Relaxed structures: amorphous Zr65Al27Ge8 oxide

A learned potential made each cell by melting and quenching, and DFT then relaxed it at 0 K.

A cell of the glass, with its volume free (Al10Ge3O67Zr23), relaxed in r2SCAN+rVV10:
103
Lattice="10.7492 0 0 0 10.7492 0 0 0 10.7492" pbc="T T T"
Al 5.107 0.404 0.183
Al 7.151 5.951 0.188
O 7.036 4.089 0.256
O 1.265 4.927 0.35
O 5.282 6.604 0.296
O 7.816 7.713 0.515
O 0.884 0.802 0.553
Ge 1.765 6.59 0.662
O 6.021 1.86 0.824
Zr 8.263 2.515 0.82
Al 10.202 5.119 0.896
O 10.1 3.329 0.968
Al 10.248 10.566 0.999
O 0.09 7.085 1.065
Al 6.805 8.921 1.263
Zr 3.524 8.975 1.296
O 4.557 4.243 1.451
Zr 1.495 2.772 1.607
O 8.935 0.781 1.783
O 4.616 10.682 1.863
O 2.923 6.817 1.978
O 6.877 5.943 2.069
O 5.334 8.285 2.122
O 3.294 2.113 2.284
Zr 4.882 6.075 2.387
O 10.156 9.44 2.352
O 9.548 5.475 2.534
Zr 5.426 2.784 2.619
O 2.355 9.592 2.64
O 7.55 3.073 2.723
O 7.389 9.383 2.928
O 0.82 1.522 3.059
O 1.3 4.154 3.135
Zr 9.892 7.544 3.058
Zr 7.805 4.99 3.55
Zr 3.283 0.484 3.567
Zr 8.88 10.689 3.684
O 5.544 4.459 3.856
Al 5.918 8.755 3.91
O 0.866 7.097 3.982
O 4.894 1.859 4.248
O 5.171 7.149 4.236
Al 1.558 5.468 4.307
O 8.484 6.831 4.404
O 4.813 10.019 4.5
O 9.368 1.87 4.567
Zr 0.545 2.681 4.657
O 9.772 9.17 4.777
O 3.22 5.208 4.868
O 7.29 0.722 5.005
O 2.558 2.186 5.026
O 1.964 10.499 5.093
O 7.873 4.098 5.349
Zr 4.205 3.407 5.482
O 0.46 4.68 5.506
Zr 1.045 8.735 5.471
Ge 7.913 2.303 5.631
O 6.811 8.987 5.592
Al 5.926 10.557 5.86
Zr 4.466 6.605 6.055
O 2.642 7.608 6.054
O 6.117 2.653 6.336
Zr 8.277 7.666 6.327
O 0.514 1.809 6.479
O 6.594 6.552 6.454
O 10.584 7.461 6.563
O 4.453 0.601 6.763
Zr 2.313 0.827 6.821
O 4.927 4.816 6.826
O 8.613 2.706 7.226
Zr 6.997 4.669 7.345
Zr 10.731 5.522 7.329
O 3.28 2.814 7.382
O 8.763 5.786 7.428
O 1.663 9.533 7.447
O 6.679 0.26 7.639
O 9.497 0.049 7.719
Ge 5.552 1.659 7.85
O 2.057 5.617 7.765
O 4.237 7.366 8.131
Zr 10.142 1.837 8.242
Zr 2.176 7.722 8.199
O 8.295 8.387 8.367
O 0.233 3.821 8.531
O 1.478 1.251 8.685
O 6.308 3.125 8.659
Zr 2.275 3.818 8.8
O 0.38 6.99 9.035
Zr 8.098 10.353 9.011
O 6.56 5.762 9.107
Al 4.907 6.325 9.368
O 4.75 1.453 9.459
O 3.92 4.838 9.511
O 8.725 1.468 9.826
Zr 9.437 7.616 9.902
Al 2.245 0.889 10.201
Zr 5.198 3.444 10.344
O 2.553 7.767 10.353
O 9.638 9.61 10.389
O 2.669 2.627 10.53
O 8.992 5.683 10.493
O 3.417 10.358 10.462
O 6.489 10.042 10.66

A cell of the glass, with its volume free (Al10Ge3O67Zr23), relaxed in r2SCAN+rVV10:
103
Lattice="10.7466 0 0 0 10.7466 0 0 0 10.7466" pbc="T T T"
O 7.995 6.118 0.223
Zr 5.034 7.699 0.269
O 1.53 5.407 0.514
O 5.024 5.594 0.682
O 7.243 1.282 0.847
O 0.355 1.575 1.009
Al 2.88 9.807 0.98
O 10.106 3.944 1.296
O 3.968 0.393 1.418
Zr 10.277 9.047 1.409
O 3.271 3.892 1.463
O 6.488 8.154 1.509
O 3.564 8.262 1.699
Zr 8.733 5.354 1.865
O 5.347 2.338 1.961
O 9.834 7.099 2.031
O 1.383 9.754 2.003
O 7.186 4.062 2.082
O 8.655 10.029 2.125
Ge 2.163 5.118 2.242
Al 7.174 2.313 2.301
Zr 5.116 4.423 2.297
Zr 10.708 2.529 2.698
O 8.809 1.904 2.923
O 1.547 6.685 2.94
O 3.727 5.71 3.193
Ge 6.722 8.278 3.222
O 6.175 10.094 3.239
Zr 4.648 0.646 3.316
O 1.374 3.98 3.325
O 7.456 6.576 3.306
O 1.64 1.389 3.394
Zr 3.265 7.75 3.612
O 10.445 8.972 3.607
Zr 8.225 0.082 3.848
O 9.487 5.038 3.913
Zr 10.602 7.086 3.946
O 6.622 1.708 4.046
O 3.333 9.885 3.974
Zr 1.241 10.311 4.163
O 5.243 7.807 4.281
O 4.083 2.361 4.468
O 5.938 4.428 4.502
O 7.758 8.86 4.669
O 9.969 0.214 4.879
Zr 2.138 2.673 5.049
O 10.688 2.656 4.967
Al 5.681 2.798 5.143
Zr 7.446 5.65 5.126
O 1.632 8.145 5.085
O 9.636 6.709 5.745
Zr 10.31 4.407 5.801
O 1.568 4.754 5.812
O 1.62 0.813 5.858
O 5.496 0.082 5.951
Zr 5.834 8.883 6.06
O 8.343 4.317 6.379
O 6.957 7.02 6.47
Zr 10.44 1.115 6.712
Al 1.914 7.886 6.834
O 5.76 2.758 6.864
O 3.17 6.635 6.857
O 8.355 1.486 7.005
Zr 8.912 8.209 6.977
O 2.797 2.989 7.069
Al 2.7 4.855 7.217
O 7.394 9.545 7.2
O 10.435 3.096 7.436
O 10.056 9.869 7.371
Zr 6.568 0.753 7.604
O 4.641 8.626 7.663
O 2.245 9.353 7.716
O 0.469 7.543 7.849
O 4.365 4.951 8.163
Al 4.421 6.858 8.205
Zr 8.495 3.268 8.277
Al 2.561 1.814 8.416
O 0.938 0.974 8.485
Al 5.571 3.616 8.463
O 7.026 4.733 8.648
O 8.878 7.064 8.639
O 4.062 0.792 8.658
O 1.739 5.195 8.672
Al 3.617 9.77 8.819
O 6.746 2.325 9.011
Zr 0.564 9.583 9.052
O 6.003 7.152 9.186
Ge 7.481 6.263 9.346
O 9.802 4.568 9.434
Zr 0.27 6.239 9.514
O 6.839 10.732 9.527
O 9.227 1.89 9.672
O 3.498 6.907 9.731
O 2.154 2.903 9.766
O 4.706 3.125 9.99
O 2.229 10.011 10.117
Zr 3.298 4.723 10.235
Zr 0.185 2.83 10.278
O 4.617 9.545 10.311
Al 8.325 0.506 10.407
O 9.676 10.1 10.394
O 0.356 8.019 10.485
Zr 5.352 1.209 10.652

A cell of the glass, with its volume free (Al8Ge3O64Zr23), relaxed in r2SCAN+rVV10:
98
Lattice="10.5836 0 0 0 10.5836 0 0 0 10.5836" pbc="T T T"
O 7.849 1.255 0.297
O 2.652 1.325 0.549
Zr 6.138 2.169 0.545
Al 9.289 2.196 0.55
O 6.428 8.193 0.52
Zr 1.772 7.747 0.632
Ge 2.764 3.113 0.759
O 3.793 8.691 0.815
Zr 9.864 5.123 1.043
Zr 8.399 8.096 1.015
Zr 4.845 6.838 1.066
O 0.002 1.198 1.173
O 5.293 0.219 1.282
O 4.408 3.129 1.389
O 1.556 9.766 1.419
O 2.978 6.217 1.514
O 10.45 8.003 1.742
O 9.038 3.434 1.803
O 1.553 3.788 1.793
Zr 3.362 10.497 1.944
O 5.737 5.381 2.085
O 8.412 6.371 2.161
O 6.633 2.762 2.593
O 0.198 5.656 2.784
Al 0.353 0.824 2.852
Al 5.235 3.819 2.923
O 7.546 8.692 2.966
Zr 2.17 5.27 3.222
O 5.204 7.708 3.191
O 2.071 0.936 3.408
Al 8.242 2.988 3.383
O 2.076 7.902 3.421
Ge 0.361 8.33 3.415
Zr 6.951 6.416 3.467
O 9.538 1.674 3.61
O 3.589 3.92 3.637
O 4.353 10.093 3.745
Ge 6.17 9.508 3.764
O 10.427 9.965 3.87
O 8.413 4.718 4.017
Al 10.023 5.428 4.438
O 7.048 0.331 4.519
O 5.856 4.756 4.534
O 10.176 7.292 4.608
O 4.837 2.043 4.725
O 0.894 4.41 4.77
O 3.328 6.053 4.899
Zr 3.763 8.001 4.915
Zr 3.25 0.859 5.156
O 7.812 2.653 5.216
Zr 9.01 0.556 5.283
O 7.414 6.793 5.397
O 5.689 8.861 5.365
Zr 4.112 4.145 5.682
O 2.598 2.631 5.945
O 2.61 9.46 5.869
Al 0.959 3.21 6.022
Zr 7.454 4.679 6.003
Zr 6.218 1.613 6.18
O 10.387 1.88 6.202
O 9.455 5.412 6.171
O 8.439 9.209 6.258
Zr 9.776 7.431 6.667
O 5.739 3.43 6.782
O 4.488 0.715 6.854
Zr 6.588 7.976 6.935
O 4.255 7.651 7.009
O 8.115 1.058 7.234
O 6.128 5.945 7.437
O 1.079 6.871 7.36
O 3.413 4.992 7.464
O 0.048 9.237 7.463
O 0.622 3.85 7.632
Zr 2.165 8.592 7.831
O 8.088 4.035 7.893
O 8.309 7.34 8.021
Zr 9.565 2.679 8.081
Al 4.382 6.291 8.204
Zr 8.815 9.882 8.356
Al 3.796 0.731 8.457
O 2.066 0.802 8.516
O 6.712 9.421 8.475
Zr 1.692 5.238 8.74
O 3.868 9.563 8.874
O 9.931 0.966 9.14
Zr 7.235 5.39 9.231
O 2.92 6.95 9.192
O 5.153 1.205 9.486
O 5.335 6.22 9.749
O 1.308 8.908 9.658
O 2.661 3.823 9.779
O 9.841 3.484 10.003
Zr 5.429 9.707 10.1
Zr 1.016 0.271 10.159
O 9.17 9.259 10.21
O 6.735 3.846 10.269
O 0.756 6.039 10.43
O 8.596 6.28 10.404

A cell of the glass, with its volume free (Al10Ge2O65Zr23), relaxed in r2SCAN+rVV10:
100
Lattice="10.5887 0 0 0 10.5887 0 0 0 10.5887" pbc="T T T"
Zr 5.386 4.423 0.023
Zr 4.363 8.954 0.001
Al 7.167 6.896 0.054
Zr 6.634 1.166 0.58
Zr 2.254 4.531 0.676
Zr 9.16 9.044 0.657
O 5.68 7.582 0.872
O 4.904 0.032 1.019
Zr 9.762 2.621 0.965
O 8.688 7.1 1.043
O 0.586 8.981 1.236
O 6.852 5.41 1.343
O 1.314 6.127 1.389
O 7.439 9.99 1.365
O 5.645 2.818 1.454
O 4.098 5.151 1.451
Al 1.364 10.524 1.487
O 3.305 8.692 1.743
O 0.452 1.36 2.007
O 8.139 1.774 1.958
O 9.439 4.2 2.195
Al 8.501 5.758 2.212
O 1.53 3.818 2.492
Zr 1.709 7.63 2.473
O 3.506 1.598 2.682
Zr 5.305 6.598 2.653
O 9.329 9.371 2.867
Zr 4.129 10.195 3.039
O 1.99 10.314 3.206
Zr 7.898 0.134 3.341
O 9.96 6.274 3.265
Zr 5.061 2.778 3.359
Al 0.246 4.677 3.44
O 3.345 6.704 3.52
O 5.342 8.542 3.459
O 5.861 0.762 3.594
Zr 1.724 2.042 3.626
O 7.451 6.459 3.574
O 5.251 4.837 3.867
O 0.857 8.095 4.23
Zr 9.302 7.942 4.378
O 6.8 3.147 4.498
O 0.174 3.231 4.592
O 3.309 3.244 4.564
O 7.577 9.134 4.73
O 1.279 5.443 4.872
O 8.68 1.126 5.021
Zr 3.356 5.251 4.967
Zr 7.06 5.164 5.161
O 3.711 9.869 5.24
O 1.109 1.018 5.338
Zr 1.352 9.636 5.431
O 5.544 6.624 5.488
Zr 5.776 8.627 5.461
Ge 7.68 2.288 5.793
O 9.116 6.436 5.86
O 10.068 9.01 6.046
O 8.463 3.849 6.187
Al 0.153 5.749 6.21
Zr 0.211 2.478 6.544
O 3.442 5.57 6.908
O 5.704 10.099 6.993
O 6.467 2.214 7.061
O 6.389 4.886 7.075
O 4.07 8.019 7.065
Al 3.803 9.808 7.107
O 7.101 7.86 7.201
O 0.111 4.391 7.322
O 0.719 7.003 7.32
O 1.958 2.668 7.442
O 2.032 9.578 7.35
O 9.012 2.109 7.744
Zr 5.406 6.535 7.796
Zr 9.254 7.891 7.769
O 8.405 9.991 7.814
Al 5.628 1.016 7.967
O 3.902 0.707 8.245
Zr 2.485 6.741 8.338
O 0.507 0.716 8.364
Zr 7.784 3.995 8.355
Al 6.838 9.262 8.44
Ge 9.354 0.603 8.637
O 9.083 5.993 8.565
Al 10.425 4.935 9.001
O 5.429 8.353 9.052
Al 1.364 9.682 9.068
Zr 2.388 1.984 9.208
O 6.434 0.257 9.33
O 10.354 8.922 9.29
O 6.675 5.655 9.42
O 4.137 5.931 9.36
O 1.409 5.445 9.526
O 2.612 8.404 9.549
O 6.627 2.933 9.667
O 7.878 8.3 9.661
O 9.314 3.823 9.864
O 3.658 3.303 10.062
O 2.034 0.195 10.422
O 9.07 0.778 10.371
O 1.069 2.94 10.494

A cell of the glass, with its volume free (Al10Ge3O67Zr23), relaxed in r2SCAN+rVV10:
103
Lattice="10.703 0 0 0 10.703 0 0 0 10.703" pbc="T T T"
O 4.987 5.582 0.052
Zr 8.844 1.619 0.328
Zr 0.235 5.068 0.415
O 0.957 6.896 0.459
O 6.401 7.839 0.576
Zr 1.468 0.511 0.839
O 0.812 9.265 0.886
O 9.135 6.33 0.973
Zr 6.525 9.894 1.234
O 4.51 3.053 1.317
O 6.988 3.444 1.546
O 9.623 3.729 1.544
Al 2.904 3.806 1.499
Al 8.151 4.821 1.483
Zr 4.571 7.098 1.662
Zr 10.178 8.033 1.69
O 8.565 9.214 1.705
O 10.336 1.08 1.817
O 1.949 2.276 1.82
O 7.725 0.977 2.013
O 4.78 9.034 2.048
O 5.32 0.605 2.096
O 3.519 5.358 2.282
O 1.262 4.523 2.353
O 2.454 10.462 2.6
O 2.614 7.63 2.77
Zr 6.052 2.244 2.953
Zr 0.289 2.663 2.998
O 7.797 5.519 3.081
Al 4.164 10.498 3.119
Ge 1.996 5.982 3.159
O 0.147 6.649 3.237
Zr 8.755 10.543 3.42
O 10.479 9.249 3.493
O 5.558 6.96 3.641
O 7.097 9.477 3.853
Zr 1.76 9.137 3.999
O 4.243 1.43 4.075
O 5.73 3.878 4.145
Ge 6.337 5.481 4.262
O 9.951 1.211 4.418
O 7.279 1.481 4.539
O 10.016 3.818 4.499
Zr 9.505 5.696 4.525
O 4.233 9.411 4.541
Al 5.781 8.544 4.587
O 1.536 2.582 4.759
O 2.31 5.617 4.817
O 1.73 0.003 5.293
O 7.612 5.75 5.491
Zr 3.186 1.714 5.677
O 1.981 8.12 5.888
Zr 10.592 2.321 5.976
O 5.111 5.58 6.096
O 10.285 6.248 6.168
O 6.253 7.952 6.206
Zr 7.154 2.007 6.409
Zr 3.024 6.321 6.503
O 5.213 2.25 6.565
O 3.206 3.606 6.687
O 8.881 3.063 6.899
Al 6.744 6.157 7.008
Al 4.93 3.993 7.066
O 10.145 8.849 7.112
Zr 1.439 9.702 7.088
O 2.818 0.543 7.461
O 10.643 0.628 7.486
O 7.766 0.557 7.663
O 0.875 2.96 7.671
O 6.622 4.237 7.652
Al 5.619 8.564 7.715
O 1.667 5.764 7.881
O 3.948 7.765 7.878
O 8.317 6.233 8.037
Zr 10.573 6.914 8.006
O 5.199 10.28 7.952
O 4.029 5.154 8.336
O 6.038 6.87 8.636
Zr 9.276 9.913 8.593
Zr 2.428 3.792 8.664
Zr 8.51 4.106 8.705
O 1.332 8.425 8.739
O 7.258 8.937 8.653
Al 0.365 1.716 8.899
Al 6.66 10.639 8.969
Zr 3.851 0.684 9.216
O 4.337 2.749 9.19
O 10.213 5.275 9.264
Ge 4.388 6.593 9.318
O 1.949 1.792 9.747
O 7.378 2.568 9.721
O 9.937 2.856 9.727
O 9.533 8.141 9.665
Zr 7.782 7.139 9.948
O 10.41 0.417 9.992
O 5.531 0.187 10.323
O 2.761 10.103 10.321
O 7.964 10.665 10.26
O 7.539 5.038 10.391
Al 1.899 8.391 10.424
Zr 5.731 3.658 10.548
O 3.479 7.524 10.547
O 2.141 4.368 10.617

A cell of the glass, with its volume free (Al10Ge3O67Zr23), relaxed in r2SCAN+rVV10:
103
Lattice="10.7176 0 0 0 10.7176 0 0 0 10.7176" pbc="T T T"
Al 5.002 4.897 0.102
O 4.008 6.352 0.152
Zr 1.001 8.238 0.328
O 4.122 1.949 0.505
Zr 1.993 1.456 0.551
O 9.65 4.012 0.639
O 4.759 10.055 0.614
O 9.264 1.444 0.722
Al 9.586 5.786 0.652
O 0.955 10.299 0.654
O 0.571 6.222 1.05
Zr 4.153 8.17 1.169
O 6.296 8.169 1.343
Al 6.39 10.187 1.466
O 2.066 3.639 1.575
O 5.743 4.438 1.604
O 8.189 9.916 1.56
O 10.154 8.334 1.779
Al 9.738 2.823 1.947
O 2.162 8.07 1.954
Zr 10.06 10.557 2.046
O 0.491 1.738 2.084
O 8.411 5.89 2.085
Al 4.491 1.869 2.22
Zr 8.069 7.991 2.384
O 2.932 0.984 2.544
Al 7.335 4.53 2.522
O 5.926 0.941 2.579
O 8.215 3.062 2.848
O 4.687 6.651 2.809
O 4.188 9.096 3.118
O 3.973 3.213 3.25
Al 4.706 4.835 3.205
O 6.62 9.382 3.373
Zr 1.818 2.81 3.486
Zr 0.618 7.696 3.545
O 0.774 9.929 3.493
O 9.287 0.839 3.726
O 10.508 3.523 3.663
Ge 5.453 7.988 3.81
O 6.346 4.623 3.96
O 9.305 8.882 4.097
Zr 2.828 10.246 4.084
O 1.51 6.009 4.187
O 7.076 7.13 4.214
Al 8.916 2.492 4.53
Zr 6.315 0.315 4.598
O 1.644 1.165 4.835
O 9.849 6.605 4.845
O 4.045 5.284 4.881
O 2.036 8.442 4.962
O 4.434 0.205 5.137
Zr 10.443 10.626 5.26
O 7.371 1.815 5.423
O 1.712 3.657 5.362
Zr 10.658 4.81 5.471
O 4.845 7.708 5.508
Zr 5.91 5.637 5.592
O 8.743 3.971 5.655
Zr 2.775 6.629 5.775
Zr 8.546 7.885 5.803
O 10.01 1.712 5.942
O 6.943 9.553 5.904
Zr 1.401 2.172 6.737
O 6.014 4.014 6.729
O 9.624 9.427 6.692
O 1.068 6.1 6.773
O 6.994 6.801 6.823
O 1.267 0.05 7.046
Zr 7.599 2.889 7.203
Zr 5.726 8.752 7.331
O 0.142 3.611 7.468
O 3.988 5.697 7.51
O 3.173 8.04 7.502
O 3.157 2.505 7.562
O 9.408 7.08 7.75
O 4.532 10.185 8.131
Zr 4.52 3.76 8.154
Al 0.402 6.612 8.32
Zr 2.345 9.724 8.344
O 8.314 4.468 8.352
O 7.531 8.686 8.364
Al 9.379 8.863 8.401
O 5.854 2.164 8.523
O 8.638 1.839 8.752
Zr 7.433 6.444 8.887
O 0.518 8.404 8.88
Ge 3.666 6.939 8.966
O 5.397 7.501 8.964
Zr 9.898 3.493 9.253
O 2.007 6.3 9.275
O 6.07 4.985 9.476
O 10.579 5.384 9.54
O 2.724 0.547 9.585
Zr 4.87 0.744 9.713
O 9.464 10.065 9.668
O 1.052 2.833 9.995
O 3.626 4.098 9.968
Ge 8.45 0.656 10.095
O 2.94 8.511 10.103
O 8.583 6.903 10.438
O 6.779 0.399 10.52
Zr 1.717 4.728 10.67
